Relaxed structures from a DFT study of these cases:
- a 2-atom Bi cluster on Ta(110)
- a single Bi adatom on Ta(110)
- a 3-atom Bi cluster on Ta(110)
- a 4-atom Bi cluster on Ta(110)
- a 5-atom Bi cluster on Ta(110)
- a 6-atom Bi cluster on Ta(110)

They can include metastable forms and reference structures, such as a clean host or a free molecule. Learned potentials proposed many of the starting structures, and made any amorphous part.

A slab (Bi5Ta96), relaxed in r2SCAN+rVV10 with the first 48 atoms held:
101
Lattice="11.4114 -8.0691 0 7.6076 10.7588 0 0 0 25.5" pbc="T T F"
Ta 7.608 -5.379 2
Ta 10.46 -5.379 2
Ta 3.804 -2.69 2
Ta 6.657 -2.69 2
Ta 9.51 -2.69 2
Ta 12.362 -2.69 2
Ta 0 0 2
Ta 2.853 0 2
Ta 5.706 0 2
Ta 8.559 0 2
Ta 11.411 0 2
Ta 14.264 0 2
Ta 1.902 2.69 2
Ta 4.755 2.69 2
Ta 7.608 2.69 2
Ta 10.46 2.69 2
Ta 13.313 2.69 2
Ta 16.166 2.69 2
Ta 3.804 5.379 2
Ta 6.657 5.379 2
Ta 9.51 5.379 2
Ta 12.362 5.379 2
Ta 5.706 8.069 2
Ta 8.559 8.069 2
Ta 9.51 -6.724 4.329
Ta 5.706 -4.035 4.329
Ta 8.559 -4.035 4.329
Ta 11.411 -4.035 4.329
Ta 1.902 -1.345 4.329
Ta 4.755 -1.345 4.329
Ta 7.608 -1.345 4.329
Ta 10.46 -1.345 4.329
Ta 13.313 -1.345 4.329
Ta 0.951 1.345 4.329
Ta 3.804 1.345 4.329
Ta 6.657 1.345 4.329
Ta 9.51 1.345 4.329
Ta 12.362 1.345 4.329
Ta 15.215 1.345 4.329
Ta 2.853 4.035 4.329
Ta 5.706 4.035 4.329
Ta 8.559 4.035 4.329
Ta 11.411 4.035 4.329
Ta 14.264 4.035 4.329
Ta 4.755 6.724 4.329
Ta 7.608 6.724 4.329
Ta 10.46 6.724 4.329
Ta 6.657 9.414 4.329
Ta 6.656 -2.69 6.649
Ta 9.502 -2.687 6.648
Ta 12.361 -2.675 6.607
Ta 2.873 0.008 6.612
Ta 5.713 -0.007 6.625
Ta 8.557 -0.002 6.632
Ta 11.409 0.006 6.631
Ta 1.91 2.686 6.639
Ta 4.757 2.68 6.631
Ta 7.612 2.692 6.633
Ta 10.457 2.695 6.637
Ta 13.301 2.696 6.634
Ta 16.142 2.682 6.605
Ta 3.798 5.362 6.593
Ta 6.661 5.377 6.646
Ta 9.517 5.374 6.648
Ta 7.602 -5.372 6.657
Ta 10.461 -5.375 6.692
Ta 3.817 -2.693 6.657
Ta 14.258 0.008 6.663
Ta 12.364 5.382 6.653
Ta 5.707 8.073 6.686
Ta 8.56 8.058 6.697
Ta 7.611 10.752 6.665
Ta 5.73 -4.019 8.905
Ta 8.565 -4.026 8.916
Ta 11.489 -3.894 8.914
Ta 4.807 -1.349 8.883
Ta 7.591 -1.33 8.891
Ta 10.444 -1.313 8.884
Ta 13.257 -1.326 8.882
Ta 2.001 -1.234 8.891
Ta 3.832 1.306 8.888
Ta 9.495 1.332 8.866
Ta 0.989 1.364 8.911
Ta 6.673 1.357 8.865
Ta 12.335 1.366 8.879
Ta 15.178 1.418 8.907
Ta 16.969 3.925 8.857
Ta 2.897 4.017 8.857
Ta 5.731 3.994 8.879
Ta 8.593 4.013 8.883
Ta 11.421 4.016 8.894
Ta 14.186 4.058 8.908
Ta 4.69 6.581 8.859
Ta 10.494 6.672 8.895
Ta 7.53 6.678 8.972
Ta 6.75 9.431 8.961
Bi 10.534 -5.477 11.064
Bi 16.727 -0.018 11.184
Bi 8.876 8.058 11.212
Bi 6.987 9.285 13.491
Bi 10.647 -6.741 13.742

A slab (Bi5Ta96), relaxed in RPBE with the first 48 atoms held:
101
Lattice="11.5673 -8.1793 0 7.7115 10.9058 0 0 0 25.8483" pbc="T T F"
Ta 7.712 -5.453 2.027
Ta 10.603 -5.452 2.027
Ta 3.856 -2.727 2.027
Ta 6.748 -2.727 2.027
Ta 9.64 -2.727 2.027
Ta 12.531 -2.727 2.027
Ta 0 0 2.027
Ta 2.892 0 2.027
Ta 5.784 0 2.027
Ta 8.676 0 2.027
Ta 11.567 0 2.027
Ta 14.459 0 2.027
Ta 1.928 2.727 2.027
Ta 4.82 2.727 2.027
Ta 7.712 2.727 2.027
Ta 10.603 2.727 2.027
Ta 13.495 2.727 2.027
Ta 16.387 2.727 2.027
Ta 3.856 5.452 2.027
Ta 6.748 5.452 2.027
Ta 9.64 5.452 2.027
Ta 12.531 5.452 2.027
Ta 5.784 8.179 2.027
Ta 8.676 8.179 2.027
Ta 9.64 -6.816 4.388
Ta 5.784 -4.09 4.388
Ta 8.676 -4.09 4.388
Ta 11.567 -4.09 4.388
Ta 1.928 -1.363 4.388
Ta 4.82 -1.363 4.388
Ta 7.712 -1.363 4.388
Ta 10.603 -1.363 4.388
Ta 13.495 -1.363 4.388
Ta 0.964 1.363 4.388
Ta 3.856 1.363 4.388
Ta 6.748 1.363 4.388
Ta 9.64 1.363 4.388
Ta 12.531 1.363 4.388
Ta 15.423 1.363 4.388
Ta 2.892 4.09 4.388
Ta 5.784 4.09 4.388
Ta 8.676 4.09 4.388
Ta 11.567 4.09 4.388
Ta 14.459 4.09 4.388
Ta 4.82 6.816 4.388
Ta 7.712 6.816 4.388
Ta 10.603 6.816 4.388
Ta 6.748 9.542 4.388
Ta 12.542 -2.728 6.732
Ta 15.421 -2.726 6.717
Ta 8.671 0.003 6.728
Ta 11.579 0.011 6.685
Ta 14.462 0.002 6.704
Ta 17.338 -0.009 6.694
Ta 1.931 2.729 6.743
Ta 4.835 2.736 6.692
Ta 7.712 2.722 6.714
Ta 10.603 2.728 6.707
Ta 13.5 2.729 6.727
Ta 16.383 2.735 6.741
Ta 6.743 5.448 6.707
Ta 9.624 5.437 6.682
Ta 12.533 5.452 6.729
Ta 8.67 8.176 6.749
Ta 11.565 -8.169 6.781
Ta 7.716 -5.45 6.75
Ta 10.603 -5.457 6.758
Ta 3.863 -2.711 6.781
Ta 6.747 -2.725 6.799
Ta 9.642 -2.739 6.778
Ta 2.886 -0.012 6.778
Ta 5.781 -0.005 6.761
Ta 9.698 -6.838 9.041
Ta 11.548 -4.077 9.018
Ta 13.535 -1.366 8.983
Ta 16.386 -1.357 8.977
Ta 10.692 -1.245 8.976
Ta 12.533 1.349 8.974
Ta 18.235 1.273 8.993
Ta 3.918 1.443 8.979
Ta 6.76 1.382 9.009
Ta 9.633 1.402 8.989
Ta 15.393 1.363 8.977
Ta 2.908 4.101 8.999
Ta 5.795 4.089 8.967
Ta 8.673 4.098 8.972
Ta 11.569 4.056 8.977
Ta 14.471 4.09 8.999
Ta 10.525 6.717 8.96
Ta 7.676 6.776 9.016
Ta 8.603 -4.15 9.095
Ta 4.857 -1.319 9.136
Ta 7.794 -1.298 9.067
Ta 1.039 1.414 9.085
Ta 13.411 6.743 9.072
Ta 9.578 9.501 9.116
Bi 10.013 -2.734 11.38
Bi 19.059 2.687 11.41
Bi 6.766 -2.736 11.47
Bi 3.052 0.266 11.497
Bi 11.198 7.943 11.484

A slab (Bi5Ta96), relaxed in PBEsol with the first 48 atoms held:
101
Lattice="11.3674 -8.038 0 7.5783 10.7173 0 0 0 25.4016" pbc="T T F"
Ta 7.579 -5.358 1.992
Ta 10.42 -5.358 1.992
Ta 3.789 -2.68 1.992
Ta 6.631 -2.68 1.992
Ta 9.473 -2.68 1.992
Ta 12.314 -2.68 1.992
Ta 0 0 1.992
Ta 2.842 0 1.992
Ta 5.684 0 1.992
Ta 8.526 0 1.992
Ta 11.367 0 1.992
Ta 14.209 0 1.992
Ta 1.895 2.68 1.992
Ta 4.737 2.68 1.992
Ta 7.579 2.68 1.992
Ta 10.42 2.68 1.992
Ta 13.262 2.68 1.992
Ta 16.104 2.68 1.992
Ta 3.789 5.358 1.992
Ta 6.631 5.358 1.992
Ta 9.473 5.358 1.992
Ta 12.314 5.358 1.992
Ta 5.684 8.038 1.992
Ta 8.526 8.038 1.992
Ta 9.473 -6.698 4.312
Ta 5.684 -4.019 4.312
Ta 8.526 -4.019 4.312
Ta 11.367 -4.019 4.312
Ta 1.895 -1.34 4.312
Ta 4.737 -1.34 4.312
Ta 7.579 -1.34 4.312
Ta 10.42 -1.34 4.312
Ta 13.262 -1.34 4.312
Ta 0.947 1.34 4.312
Ta 3.789 1.34 4.312
Ta 6.631 1.34 4.312
Ta 9.473 1.34 4.312
Ta 12.314 1.34 4.312
Ta 15.156 1.34 4.312
Ta 2.842 4.019 4.312
Ta 5.684 4.019 4.312
Ta 8.526 4.019 4.312
Ta 11.367 4.019 4.312
Ta 14.209 4.019 4.312
Ta 4.737 6.698 4.312
Ta 7.579 6.698 4.312
Ta 10.42 6.698 4.312
Ta 6.631 9.378 4.312
Ta 7.585 -5.356 6.633
Ta 10.42 -5.363 6.641
Ta 12.325 -2.683 6.614
Ta 5.68 -0.006 6.64
Ta 8.519 0.003 6.607
Ta 11.378 0.009 6.567
Ta 14.212 0.002 6.587
Ta 17.039 -0.007 6.577
Ta 1.895 2.682 6.624
Ta 4.749 2.688 6.574
Ta 7.577 2.674 6.596
Ta 10.42 2.681 6.59
Ta 13.267 2.682 6.607
Ta 16.1 2.69 6.622
Ta 9.459 5.344 6.564
Ta 3.788 5.358 6.599
Ta 6.627 5.355 6.589
Ta 12.318 5.358 6.609
Ta 8.52 8.037 6.628
Ta 11.364 -8.027 6.661
Ta 3.796 -2.663 6.662
Ta 6.63 -2.678 6.68
Ta 9.476 -2.692 6.658
Ta 2.836 -0.012 6.66
Ta 13.3 -1.343 8.834
Ta 16.101 -1.334 8.828
Ta 10.508 -1.222 8.822
Ta 12.318 1.329 8.825
Ta 15.128 1.342 8.826
Ta 17.917 1.251 8.838
Ta 3.851 1.422 8.827
Ta 9.466 1.377 8.838
Ta 5.694 4.018 8.818
Ta 8.521 4.026 8.822
Ta 11.369 3.986 8.829
Ta 10.344 6.597 8.806
Ta 9.525 -6.719 8.892
Ta 8.456 -4.079 8.939
Ta 11.353 -4.008 8.87
Ta 7.662 -1.274 8.911
Ta 1.018 1.394 8.929
Ta 6.641 1.358 8.857
Ta 2.859 4.031 8.851
Ta 14.218 4.018 8.852
Ta 13.181 6.623 8.916
Ta 7.545 6.663 8.863
Ta 4.774 -1.296 8.983
Ta 9.41 9.339 8.962
Bi 9.821 -2.687 11.173
Bi 18.746 2.639 11.204
Bi 6.647 -2.685 11.263
Bi 2.989 0.25 11.288
Bi 11.02 7.821 11.271

A slab (Bi5Ta96), relaxed in RPBE with the first 48 atoms held:
101
Lattice="11.5673 -8.1793 0 7.7115 10.9058 0 0 0 25.8483" pbc="T T F"
Ta 7.712 -5.453 2.027
Ta 10.603 -5.452 2.027
Ta 3.856 -2.727 2.027
Ta 6.748 -2.727 2.027
Ta 9.64 -2.727 2.027
Ta 12.531 -2.727 2.027
Ta 0 0 2.027
Ta 2.892 0 2.027
Ta 5.784 0 2.027
Ta 8.676 0 2.027
Ta 11.567 0 2.027
Ta 14.459 0 2.027
Ta 1.928 2.727 2.027
Ta 4.82 2.727 2.027
Ta 7.712 2.727 2.027
Ta 10.603 2.727 2.027
Ta 13.495 2.727 2.027
Ta 16.387 2.727 2.027
Ta 3.856 5.452 2.027
Ta 6.748 5.452 2.027
Ta 9.64 5.452 2.027
Ta 12.531 5.452 2.027
Ta 5.784 8.179 2.027
Ta 8.676 8.179 2.027
Ta 9.64 -6.816 4.388
Ta 5.784 -4.09 4.388
Ta 8.676 -4.09 4.388
Ta 11.567 -4.09 4.388
Ta 1.928 -1.363 4.388
Ta 4.82 -1.363 4.388
Ta 7.712 -1.363 4.388
Ta 10.603 -1.363 4.388
Ta 13.495 -1.363 4.388
Ta 0.964 1.363 4.388
Ta 3.856 1.363 4.388
Ta 6.748 1.363 4.388
Ta 9.64 1.363 4.388
Ta 12.531 1.363 4.388
Ta 15.423 1.363 4.388
Ta 2.892 4.09 4.388
Ta 5.784 4.09 4.388
Ta 8.676 4.09 4.388
Ta 11.567 4.09 4.388
Ta 14.459 4.09 4.388
Ta 4.82 6.816 4.388
Ta 7.712 6.816 4.388
Ta 10.603 6.816 4.388
Ta 6.748 9.542 4.388
Ta 3.867 -2.729 6.746
Ta 6.748 -2.727 6.741
Ta 9.634 -2.724 6.74
Ta 12.529 -2.713 6.701
Ta 2.908 0.007 6.705
Ta 5.789 -0.007 6.719
Ta 8.674 -0.003 6.725
Ta 11.565 0.005 6.724
Ta 1.934 2.722 6.731
Ta 4.82 2.718 6.723
Ta 7.715 2.73 6.726
Ta 10.601 2.731 6.731
Ta 13.485 2.732 6.726
Ta 16.368 2.72 6.704
Ta 3.849 5.437 6.686
Ta 9.645 5.449 6.74
Ta 6.751 5.452 6.737
Ta 12.533 5.455 6.746
Ta 7.709 -5.448 6.751
Ta 10.604 -5.45 6.781
Ta 14.455 0.009 6.752
Ta 17.354 0.006 6.774
Ta 8.676 8.17 6.787
Ta 7.715 10.9 6.756
Ta 5.804 -4.073 9.012
Ta 8.684 -4.082 9.026
Ta 11.64 -3.962 9.027
Ta 4.863 -1.371 8.994
Ta 7.695 -1.351 9
Ta 13.445 -1.351 8.991
Ta 2.016 -1.26 9.01
Ta 10.588 -1.336 8.994
Ta 3.87 1.326 8.993
Ta 0.984 1.386 9.028
Ta 6.762 1.374 8.976
Ta 9.625 1.351 8.978
Ta 12.514 1.381 8.985
Ta 15.408 1.417 9.023
Ta 17.223 3.991 8.986
Ta 2.934 4.078 8.968
Ta 5.806 4.057 8.987
Ta 8.707 4.071 8.994
Ta 11.574 4.075 9.002
Ta 14.392 4.105 9.013
Ta 4.756 6.687 8.971
Ta 10.625 6.774 9.005
Ta 7.638 6.775 9.09
Ta 6.832 9.557 9.081
Bi 10.671 -5.519 11.26
Bi 16.994 -0.048 11.37
Bi 8.955 8.183 11.4
Bi 7.009 9.508 13.818
Bi 10.43 -6.783 14.052

A slab (Bi5Ta96), relaxed in PBEsol with the first 48 atoms held:
101
Lattice="11.3674 -8.038 0 7.5783 10.7173 0 0 0 25.4016" pbc="T T F"
Ta 7.579 -5.358 1.992
Ta 10.42 -5.358 1.992
Ta 3.789 -2.68 1.992
Ta 6.631 -2.68 1.992
Ta 9.473 -2.68 1.992
Ta 12.314 -2.68 1.992
Ta 0 0 1.992
Ta 2.842 0 1.992
Ta 5.684 0 1.992
Ta 8.526 0 1.992
Ta 11.367 0 1.992
Ta 14.209 0 1.992
Ta 1.895 2.68 1.992
Ta 4.737 2.68 1.992
Ta 7.579 2.68 1.992
Ta 10.42 2.68 1.992
Ta 13.262 2.68 1.992
Ta 16.104 2.68 1.992
Ta 3.789 5.358 1.992
Ta 6.631 5.358 1.992
Ta 9.473 5.358 1.992
Ta 12.314 5.358 1.992
Ta 5.684 8.038 1.992
Ta 8.526 8.038 1.992
Ta 9.473 -6.698 4.312
Ta 5.684 -4.019 4.312
Ta 8.526 -4.019 4.312
Ta 11.367 -4.019 4.312
Ta 1.895 -1.34 4.312
Ta 4.737 -1.34 4.312
Ta 7.579 -1.34 4.312
Ta 10.42 -1.34 4.312
Ta 13.262 -1.34 4.312
Ta 0.947 1.34 4.312
Ta 3.789 1.34 4.312
Ta 6.631 1.34 4.312
Ta 9.473 1.34 4.312
Ta 12.314 1.34 4.312
Ta 15.156 1.34 4.312
Ta 2.842 4.019 4.312
Ta 5.684 4.019 4.312
Ta 8.526 4.019 4.312
Ta 11.367 4.019 4.312
Ta 14.209 4.019 4.312
Ta 4.737 6.698 4.312
Ta 7.579 6.698 4.312
Ta 10.42 6.698 4.312
Ta 6.631 9.378 4.312
Ta 7.574 -5.349 6.632
Ta 3.801 -2.686 6.632
Ta 6.631 -2.68 6.623
Ta 9.465 -2.678 6.623
Ta 12.315 -2.665 6.58
Ta 2.861 0.007 6.585
Ta 5.691 -0.008 6.598
Ta 8.525 -0.002 6.606
Ta 11.365 0.005 6.605
Ta 14.203 0.01 6.634
Ta 1.902 2.674 6.612
Ta 4.739 2.672 6.602
Ta 7.583 2.683 6.607
Ta 10.417 2.685 6.611
Ta 13.25 2.686 6.607
Ta 16.081 2.672 6.582
Ta 3.783 5.343 6.567
Ta 6.635 5.358 6.617
Ta 9.48 5.357 6.626
Ta 12.316 5.361 6.626
Ta 7.583 10.712 6.637
Ta 10.42 -5.355 6.661
Ta 17.052 0.005 6.659
Ta 8.526 8.028 6.668
Ta 4.782 -1.345 8.844
Ta 10.404 -1.311 8.847
Ta 13.211 -1.321 8.841
Ta 1.985 -1.232 8.85
Ta 3.815 1.306 8.845
Ta 6.646 1.35 8.828
Ta 9.46 1.33 8.831
Ta 12.292 1.361 8.84
Ta 16.91 3.91 8.821
Ta 2.881 4.001 8.817
Ta 5.705 3.983 8.837
Ta 8.556 4.001 8.845
Ta 4.674 6.561 8.821
Ta 5.707 -4.005 8.865
Ta 8.532 -4.011 8.886
Ta 11.442 -3.885 8.871
Ta 7.563 -1.327 8.851
Ta 0.985 1.359 8.875
Ta 15.125 1.406 8.875
Ta 11.375 4.004 8.855
Ta 14.138 4.039 8.865
Ta 7.502 6.655 8.93
Ta 10.451 6.65 8.866
Ta 6.72 9.398 8.925
Bi 10.494 -5.45 11.036
Bi 16.673 -0.027 11.151
Bi 8.826 8.025 11.175
Bi 6.952 9.295 13.431
Bi 10.517 -6.67 13.724

A slab (Bi6Ta96), relaxed in r2SCAN+rVV10 with the first 48 atoms held:
102
Lattice="11.4114 -8.0691 0 7.6076 10.7588 0 0 0 25.5" pbc="T T F"
Ta 7.608 -5.379 2
Ta 10.46 -5.379 2
Ta 3.804 -2.69 2
Ta 6.657 -2.69 2
Ta 9.51 -2.69 2
Ta 12.362 -2.69 2
Ta 0 0 2
Ta 2.853 0 2
Ta 5.706 0 2
Ta 8.559 0 2
Ta 11.411 0 2
Ta 14.264 0 2
Ta 1.902 2.69 2
Ta 4.755 2.69 2
Ta 7.608 2.69 2
Ta 10.46 2.69 2
Ta 13.313 2.69 2
Ta 16.166 2.69 2
Ta 3.804 5.379 2
Ta 6.657 5.379 2
Ta 9.51 5.379 2
Ta 12.362 5.379 2
Ta 5.706 8.069 2
Ta 8.559 8.069 2
Ta 9.51 -6.724 4.329
Ta 5.706 -4.035 4.329
Ta 8.559 -4.035 4.329
Ta 11.411 -4.035 4.329
Ta 1.902 -1.345 4.329
Ta 4.755 -1.345 4.329
Ta 7.608 -1.345 4.329
Ta 10.46 -1.345 4.329
Ta 13.313 -1.345 4.329
Ta 0.951 1.345 4.329
Ta 3.804 1.345 4.329
Ta 6.657 1.345 4.329
Ta 9.51 1.345 4.329
Ta 12.362 1.345 4.329
Ta 15.215 1.345 4.329
Ta 2.853 4.035 4.329
Ta 5.706 4.035 4.329
Ta 8.559 4.035 4.329
Ta 11.411 4.035 4.329
Ta 14.264 4.035 4.329
Ta 4.755 6.724 4.329
Ta 7.608 6.724 4.329
Ta 10.46 6.724 4.329
Ta 6.657 9.414 4.329
Ta 12.375 -2.697 6.643
Ta 11.425 0.012 6.593
Ta 14.264 0 6.607
Ta 17.104 -0.012 6.593
Ta 4.757 2.691 6.625
Ta 7.628 2.709 6.58
Ta 10.474 2.691 6.608
Ta 13.319 2.7 6.631
Ta 16.154 2.697 6.643
Ta 3.798 5.369 6.631
Ta 6.643 5.378 6.608
Ta 9.49 5.36 6.581
Ta 12.361 5.378 6.625
Ta 11.407 -8.055 6.687
Ta 7.604 -5.375 6.656
Ta 10.461 -5.38 6.66
Ta 3.81 -2.672 6.685
Ta 6.663 -2.686 6.7
Ta 9.514 -2.704 6.686
Ta 2.847 -0.004 6.7
Ta 5.7 -0.018 6.685
Ta 8.567 -0.002 6.653
Ta 1.905 2.686 6.656
Ta 8.55 8.071 6.653
Ta 6.77 1.476 8.828
Ta 10.348 6.594 8.828
Ta 9.535 -6.735 8.912
Ta 11.386 -4.024 8.912
Ta 10.558 -1.251 8.858
Ta 13.366 -1.347 8.862
Ta 16.166 -1.34 8.863
Ta 12.362 1.34 8.863
Ta 15.163 1.346 8.862
Ta 17.971 1.252 8.859
Ta 3.906 1.401 8.947
Ta 9.564 1.374 8.911
Ta 2.849 4.016 8.903
Ta 8.559 4.034 8.855
Ta 11.426 4 8.871
Ta 5.692 4.069 8.871
Ta 14.268 4.053 8.904
Ta 7.553 6.695 8.909
Ta 13.212 6.668 8.947
Ta 8.486 -4.085 8.976
Ta 7.68 -1.304 9.006
Ta 1.023 1.396 8.976
Ta 9.437 9.373 9.005
Ta 4.755 -1.345 9.063
Bi 9.871 -2.685 11.226
Bi 18.658 2.686 11.226
Bi 6.14 0.301 11.308
Bi 10.98 7.77 11.308
Bi 6.692 -2.917 11.393
Bi 2.817 0.226 11.393

A slab (Bi6Ta96), relaxed in r2SCAN+rVV10 with the first 48 atoms held:
102
Lattice="11.4114 -8.0691 0 7.6076 10.7588 0 0 0 25.5" pbc="T T F"
Ta 7.608 -5.379 2
Ta 10.46 -5.379 2
Ta 3.804 -2.69 2
Ta 6.657 -2.69 2
Ta 9.51 -2.69 2
Ta 12.362 -2.69 2
Ta 0 0 2
Ta 2.853 0 2
Ta 5.706 0 2
Ta 8.559 0 2
Ta 11.411 0 2
Ta 14.264 0 2
Ta 1.902 2.69 2
Ta 4.755 2.69 2
Ta 7.608 2.69 2
Ta 10.46 2.69 2
Ta 13.313 2.69 2
Ta 16.166 2.69 2
Ta 3.804 5.379 2
Ta 6.657 5.379 2
Ta 9.51 5.379 2
Ta 12.362 5.379 2
Ta 5.706 8.069 2
Ta 8.559 8.069 2
Ta 9.51 -6.724 4.329
Ta 5.706 -4.035 4.329
Ta 8.559 -4.035 4.329
Ta 11.411 -4.035 4.329
Ta 1.902 -1.345 4.329
Ta 4.755 -1.345 4.329
Ta 7.608 -1.345 4.329
Ta 10.46 -1.345 4.329
Ta 13.313 -1.345 4.329
Ta 0.951 1.345 4.329
Ta 3.804 1.345 4.329
Ta 6.657 1.345 4.329
Ta 9.51 1.345 4.329
Ta 12.362 1.345 4.329
Ta 15.215 1.345 4.329
Ta 2.853 4.035 4.329
Ta 5.706 4.035 4.329
Ta 8.559 4.035 4.329
Ta 11.411 4.035 4.329
Ta 14.264 4.035 4.329
Ta 4.755 6.724 4.329
Ta 7.608 6.724 4.329
Ta 10.46 6.724 4.329
Ta 6.657 9.414 4.329
Ta 12.369 -2.699 6.644
Ta 15.21 -2.691 6.632
Ta 11.431 0.001 6.59
Ta 14.266 0 6.62
Ta 17.108 -0.006 6.597
Ta 4.749 2.693 6.63
Ta 7.614 2.714 6.574
Ta 10.455 2.677 6.584
Ta 13.324 2.686 6.639
Ta 16.16 2.691 6.646
Ta 6.656 5.387 6.623
Ta 9.503 5.391 6.636
Ta 12.353 5.374 6.641
Ta 8.564 8.074 6.646
Ta 11.407 -8.055 6.685
Ta 10.462 -5.377 6.668
Ta 13.307 -5.381 6.655
Ta 3.805 -2.682 6.672
Ta 6.662 -2.681 6.671
Ta 9.512 -2.706 6.686
Ta 2.855 -0.001 6.706
Ta 5.698 -0.017 6.678
Ta 8.565 0.002 6.653
Ta 15.22 5.374 6.652
Ta 6.739 1.465 8.812
Ta 11.308 3.899 8.831
Ta 11.361 -4.009 8.927
Ta 14.254 -4.028 8.899
Ta 13.351 -1.351 8.874
Ta 10.555 -1.253 8.858
Ta 16.155 -1.343 8.859
Ta 17.984 1.233 8.863
Ta 12.395 1.296 8.876
Ta 15.211 1.349 8.891
Ta 9.55 1.386 8.911
Ta 8.506 4.042 8.87
Ta 14.232 4.036 8.925
Ta 17.138 4.005 8.925
Ta 5.69 4.075 8.873
Ta 7.605 6.717 8.896
Ta 10.47 6.686 8.93
Ta 13.292 6.703 8.915
Ta 8.502 -4.094 8.973
Ta 4.726 -1.364 9.017
Ta 7.678 -1.296 8.991
Ta 1.035 1.416 8.977
Ta 3.892 1.424 8.955
Ta 9.43 9.345 8.972
Bi 9.752 -2.627 11.238
Bi 18.674 2.707 11.223
Bi 12.223 5.132 11.204
Bi 2.855 0.006 11.311
Bi 6.086 0.317 11.302
Bi 6.549 -2.847 11.402

A slab (Bi6Ta96), relaxed in r2SCAN+rVV10 with the first 48 atoms held:
102
Lattice="11.4114 -8.0691 0 7.6076 10.7588 0 0 0 25.5" pbc="T T F"
Ta 7.608 -5.379 2
Ta 10.46 -5.379 2
Ta 3.804 -2.69 2
Ta 6.657 -2.69 2
Ta 9.51 -2.69 2
Ta 12.362 -2.69 2
Ta 0 0 2
Ta 2.853 0 2
Ta 5.706 0 2
Ta 8.559 0 2
Ta 11.411 0 2
Ta 14.264 0 2
Ta 1.902 2.69 2
Ta 4.755 2.69 2
Ta 7.608 2.69 2
Ta 10.46 2.69 2
Ta 13.313 2.69 2
Ta 16.166 2.69 2
Ta 3.804 5.379 2
Ta 6.657 5.379 2
Ta 9.51 5.379 2
Ta 12.362 5.379 2
Ta 5.706 8.069 2
Ta 8.559 8.069 2
Ta 9.51 -6.724 4.329
Ta 5.706 -4.035 4.329
Ta 8.559 -4.035 4.329
Ta 11.411 -4.035 4.329
Ta 1.902 -1.345 4.329
Ta 4.755 -1.345 4.329
Ta 7.608 -1.345 4.329
Ta 10.46 -1.345 4.329
Ta 13.313 -1.345 4.329
Ta 0.951 1.345 4.329
Ta 3.804 1.345 4.329
Ta 6.657 1.345 4.329
Ta 9.51 1.345 4.329
Ta 12.362 1.345 4.329
Ta 15.215 1.345 4.329
Ta 2.853 4.035 4.329
Ta 5.706 4.035 4.329
Ta 8.559 4.035 4.329
Ta 11.411 4.035 4.329
Ta 14.264 4.035 4.329
Ta 4.755 6.724 4.329
Ta 7.608 6.724 4.329
Ta 10.46 6.724 4.329
Ta 6.657 9.414 4.329
Ta 10.465 -5.371 6.611
Ta 6.671 -2.678 6.601
Ta 9.515 -2.684 6.625
Ta 12.37 -2.696 6.622
Ta 0.002 -0.003 6.641
Ta 2.845 -0.003 6.638
Ta 5.693 -0.004 6.604
Ta 8.567 -0.001 6.641
Ta 11.409 -0.023 6.6
Ta 14.268 -0.017 6.642
Ta 1.906 2.688 6.625
Ta 4.751 2.697 6.643
Ta 3.802 5.373 6.639
Ta 9.51 5.405 6.603
Ta 8.549 8.077 6.644
Ta 7.604 2.69 6.688
Ta 10.466 2.686 6.662
Ta 13.325 2.701 6.701
Ta 16.17 2.681 6.683
Ta 6.647 5.385 6.662
Ta 12.355 5.373 6.689
Ta 15.208 5.376 6.673
Ta 5.707 8.065 6.653
Ta 11.402 8.072 6.661
Ta 8.606 4.2 8.85
Ta 9.577 -6.634 8.883
Ta 11.401 -4.056 8.861
Ta 8.59 -3.997 8.9
Ta 14.241 -4.026 8.887
Ta 5.786 -3.937 8.856
Ta 7.641 -1.378 8.859
Ta 13.331 -1.401 8.887
Ta 4.725 -1.285 8.873
Ta 10.503 -1.35 8.881
Ta 6.556 1.221 8.915
Ta 12.299 1.205 8.875
Ta 0.983 1.348 8.871
Ta 9.51 1.321 8.919
Ta 15.209 1.265 8.936
Ta 3.77 1.365 8.881
Ta 18.067 1.356 8.902
Ta 5.692 4.028 8.919
Ta 4.745 6.679 8.886
Ta 10.391 6.732 8.907
Ta 7.572 6.774 8.931
Ta 9.484 9.406 8.899
Ta 11.412 3.951 8.952
Ta 14.281 4.086 9.045
Bi 7.692 2.674 11.071
Bi 16.382 2.753 11.244
Bi 12.249 5.743 11.184
Bi 13.19 2.339 11.309
Bi 11.48 3.989 13.596
Bi 8.824 3.092 13.779
